Relaxed structures: Pm-3m TiRe(100) on Fm-3m CaO(100)

5 cells of TiRe(100) on 4 of CaO(100), with [02-1] along [011]; the film is strained by −2.1% and −2.1% in the plane and +2.5% along its normal. The learned potential PET-MAD placed the film on the substrate, for up to three pairs of terminations. DFT then relaxed up to 6 Å on each side of the interface, with the rest of the substrate held and the rest of the film rigid, and the same atoms of each slab alone.

The interface (32 Ca, 32 O, 20 Re and 20 Ti atoms), relaxed in r2SCAN+rVV10:
104
Lattice="6.7783 0 0 0 6.7783 0 0 0 43.2" pbc="T T F"
Ca 1.696 1.692 6.585
Ca 5.085 1.692 6.585
O -0.001 3.386 6.616
O 3.389 3.386 6.616
Ca 1.696 5.081 6.585
Ca 5.085 5.081 6.585
O -0.001 6.775 6.616
O 3.389 6.775 6.616
O 1.694 1.694 8.96
O 5.083 1.694 8.96
Ca 0.001 3.388 8.95
Ca 3.39 3.388 8.95
O 1.694 5.084 8.96
O 5.083 5.084 8.96
Ca 0.001 6.777 8.95
Ca 3.39 6.777 8.95
O 0 0 11.342
O 3.389 0 11.342
Ca 1.695 1.695 11.342
Ca 5.084 1.695 11.342
O 0 3.389 11.342
O 3.389 3.389 11.342
Ca 1.695 5.084 11.342
Ca 5.084 5.084 11.342
Ca 0 0 13.739
Ca 3.389 0 13.739
O 1.695 1.695 13.739
O 5.084 1.695 13.739
Ca 0 3.389 13.739
Ca 3.389 3.389 13.739
O 1.695 5.084 13.739
O 5.084 5.084 13.739
O 0 0 16.135
O 3.389 0 16.135
Ca 1.695 1.695 16.135
Ca 5.084 1.695 16.135
O 0 3.389 16.135
O 3.389 3.389 16.135
Ca 1.695 5.084 16.135
Ca 5.084 5.084 16.135
Ca 0 0 18.532
Ca 3.389 0 18.532
O 1.695 1.695 18.532
O 5.084 1.695 18.532
Ca 0 3.389 18.532
Ca 3.389 3.389 18.532
O 1.695 5.084 18.532
O 5.084 5.084 18.532
O 3.391 0 20.928
O 6.774 0.002 20.927
Ca 1.705 1.687 20.914
Ca 5.082 1.702 20.923
O 0.001 3.388 20.906
O 3.39 3.386 20.89
Ca 1.695 5.079 20.919
Ca 5.074 5.087 20.915
Ca 3.387 3.381 23.249
Ca 6.758 0.012 23.277
O 1.759 1.665 23.277
O 5.116 1.796 23.318
Ca 0.018 3.386 23.28
O 1.679 4.989 23.28
O 5.013 5.111 23.281
Ca 3.38 6.765 23.355
Re 2.14 1.544 25.487
Re 5.236 2.461 25.549
Re 1.529 4.511 25.527
Re 4.635 5.097 25.506
Re 0.184 6.634 26.002
Ti 3.404 3.357 27.12
Ti 4.718 0.648 27.151
Ti 0.647 2.148 27.271
Ti 6.178 4.608 27.325
Ti 2.256 6.114 27.266
Re 2.744 1.374 28.77
Re 5.424 2.664 28.806
Re 1.444 4.08 28.813
Re 4.155 5.39 28.782
Re 0.066 6.766 28.765
Ti 4.794 0.656 30.371
Ti 0.723 2.023 30.383
Ti 3.442 3.378 30.371
Ti 6.167 4.735 30.389
Ti 2.102 6.105 30.375
Re 2.767 1.35 31.95
Re 5.478 2.706 31.95
Re 1.411 4.061 31.95
Re 4.122 5.417 31.95
Re 0.055 6.773 31.95
Ti 4.801 0.675 33.517
Ti 0.734 2.031 33.517
Ti 3.445 3.387 33.517
Ti 6.156 4.742 33.517
Ti 2.089 6.098 33.517
Re 2.766 1.351 35.156
Re 5.477 2.706 35.156
Re 1.41 4.062 35.156
Re 4.121 5.418 35.156
Re 0.054 6.773 35.156
Ti 4.802 0.675 36.582
Ti 0.735 2.03 36.582
Ti 3.446 3.386 36.582
Ti 6.157 4.742 36.582
Ti 2.09 6.097 36.582

The strained slab of Pm-3m TiRe(100) alone (20 Re and 20 Ti atoms), relaxed in r2SCAN+rVV10:
40
Lattice="6.7783 0 0 0 6.7783 0 0 0 24" pbc="T T F"
Re 1.434 4.036 6.499
Re 2.42 1.507 6.562
Re 5.679 3.081 6.557
Re 3.961 5.034 6.564
Re 0.466 6.57 6.561
Ti 4.824 0.65 7.95
Ti 0.707 2.011 8.187
Ti 3.468 3.315 8.188
Ti 6.184 4.772 8.194
Ti 2.164 6.072 8.196
Re 2.798 1.326 9.686
Re 5.496 2.68 9.683
Re 1.436 4.039 9.72
Re 4.154 5.405 9.689
Re 0.073 6.763 9.686
Ti 4.825 0.653 11.265
Ti 0.75 2.004 11.284
Ti 3.473 3.357 11.284
Ti 6.176 4.727 11.285
Ti 2.12 6.08 11.285
Re 2.791 1.331 12.853
Re 5.502 2.687 12.853
Re 1.435 4.042 12.853
Re 4.147 5.398 12.853
Re 0.08 6.754 12.853
Ti 4.825 0.656 14.421
Ti 0.758 2.012 14.421
Ti 3.469 3.367 14.421
Ti 6.181 4.723 14.421
Ti 2.114 6.079 14.421
Re 2.79 1.331 16.059
Re 5.501 2.687 16.059
Re 1.434 4.043 16.059
Re 4.146 5.399 16.059
Re 0.079 6.754 16.059
Ti 4.826 0.655 17.486
Ti 0.759 2.011 17.486
Ti 3.47 3.367 17.486
Ti 6.182 4.722 17.486
Ti 2.115 6.078 17.486

The interface (32 Ca, 32 O, 20 Re and 20 Ti atoms), relaxed in r2SCAN+rVV10:
104
Lattice="6.7783 0 0 0 6.7783 0 0 0 43.2" pbc="T T F"
Ca 1.696 1.692 6.634
Ca 5.085 1.692 6.634
Ca 1.696 5.081 6.634
Ca 5.085 5.081 6.634
O -0.001 3.386 6.665
O 3.389 3.386 6.665
O -0.001 6.775 6.665
O 3.389 6.775 6.665
O 1.694 1.694 9.01
O 5.083 1.694 9.01
Ca 0.001 3.388 9
Ca 3.39 3.388 9
O 1.694 5.084 9.01
O 5.083 5.084 9.01
Ca 0.001 6.777 9
Ca 3.39 6.777 9
O 0 0 11.391
O 3.389 0 11.391
Ca 1.695 1.695 11.391
Ca 5.084 1.695 11.391
O 0 3.389 11.391
O 3.389 3.389 11.391
Ca 1.695 5.084 11.391
Ca 5.084 5.084 11.391
Ca 0 0 13.788
Ca 3.389 0 13.788
O 1.695 1.695 13.788
O 5.084 1.695 13.788
Ca 0 3.389 13.788
Ca 3.389 3.389 13.788
O 1.695 5.084 13.788
O 5.084 5.084 13.788
O 0 0 16.184
O 3.389 0 16.184
Ca 1.695 1.695 16.184
Ca 5.084 1.695 16.184
O 0 3.389 16.184
O 3.389 3.389 16.184
Ca 1.695 5.084 16.184
Ca 5.084 5.084 16.184
Ca 0 0 18.581
Ca 3.389 0 18.581
O 1.695 1.695 18.581
O 5.084 1.695 18.581
Ca 0 3.389 18.581
Ca 3.389 3.389 18.581
O 1.695 5.084 18.581
O 5.084 5.084 18.581
O 3.389 0 20.931
O 0 0 20.97
Ca 1.689 1.688 20.964
Ca 5.077 1.701 20.964
O 0 3.389 20.995
O 3.389 3.389 20.97
Ca 1.702 5.078 20.964
Ca 5.09 5.091 20.964
Ca 0 0.001 23.333
Ca 3.39 0.001 23.253
Ca 0.001 3.39 23.339
Ca 3.39 3.39 23.333
O 1.651 1.57 23.375
O 4.959 1.74 23.376
O 1.82 5.04 23.376
O 5.129 5.209 23.376
Ti 1.524 1.033 25.607
Ti 4.422 1.866 25.607
Ti 2.357 4.913 25.607
Ti 5.255 5.747 25.607
Ti 0 3.39 26.15
Re 3.39 0.001 27.049
Re 6.148 1.271 27.189
Re 2.118 2.759 27.189
Re 4.661 4.021 27.189
Re 0.631 5.508 27.189
Ti 1.381 0.692 28.81
Ti 4.081 2.009 28.81
Ti 2.698 4.77 28.81
Ti 5.398 6.087 28.81
Ti 0 3.39 28.913
Re 3.39 0.001 30.384
Re 6.102 1.346 30.39
Re 2.045 2.713 30.39
Re 4.735 4.066 30.39
Re 0.677 5.434 30.39
Ti 1.356 0.678 31.955
Ti 4.068 2.034 31.955
Ti 0.001 3.39 31.955
Ti 2.712 4.745 31.955
Ti 5.423 6.101 31.955
Re 3.39 0.001 33.544
Re 6.102 1.356 33.544
Re 2.035 2.712 33.544
Re 4.746 4.068 33.544
Re 0.679 5.423 33.544
Ti 1.361 0.681 35.111
Ti 4.072 2.036 35.111
Ti 0.005 3.392 35.111
Ti 2.716 4.748 35.111
Ti 5.428 6.103 35.111
Re 3.397 0.002 36.571
Re 6.109 1.358 36.571
Re 2.042 2.714 36.571
Re 4.753 4.069 36.571
Re 0.686 5.425 36.571

The strained slab of Pm-3m TiRe(100) alone (20 Re and 20 Ti atoms), relaxed in r2SCAN+rVV10:
40
Lattice="6.7783 0 0 0 6.7783 0 0 0 24" pbc="T T F"
Ti 1.359 0.679 6.592
Ti 4.071 2.035 6.592
Ti 0.004 3.391 6.592
Ti 2.715 4.747 6.592
Ti 5.426 6.102 6.592
Re 3.39 0 8.009
Re 6.102 1.356 8.009
Re 2.035 2.712 8.009
Re 4.746 4.067 8.009
Re 0.679 5.423 8.009
Ti 1.356 0.678 9.659
Ti 4.068 2.034 9.659
Ti 0.001 3.389 9.659
Ti 2.712 4.745 9.659
Ti 5.423 6.101 9.659
Re 3.39 -0.001 11.236
Re 6.101 1.355 11.236
Re 2.034 2.711 11.236
Re 4.745 4.066 11.236
Re 0.678 5.422 11.236
Ti 1.357 0.677 12.797
Ti 4.068 2.033 12.797
Ti 0.001 3.388 12.797
Ti 2.712 4.744 12.797
Ti 5.423 6.099 12.797
Re 6.102 1.355 14.386
Re 2.035 2.71 14.386
Re 4.746 4.066 14.386
Re 0.679 5.422 14.386
Re 3.39 6.777 14.386
Ti 1.361 0.679 15.953
Ti 4.072 2.035 15.953
Ti 0.005 3.39 15.953
Ti 2.716 4.746 15.953
Ti 5.428 6.102 15.953
Re 3.397 0.001 17.413
Re 6.109 1.356 17.413
Re 2.042 2.712 17.413
Re 4.753 4.068 17.413
Re 0.686 5.423 17.413
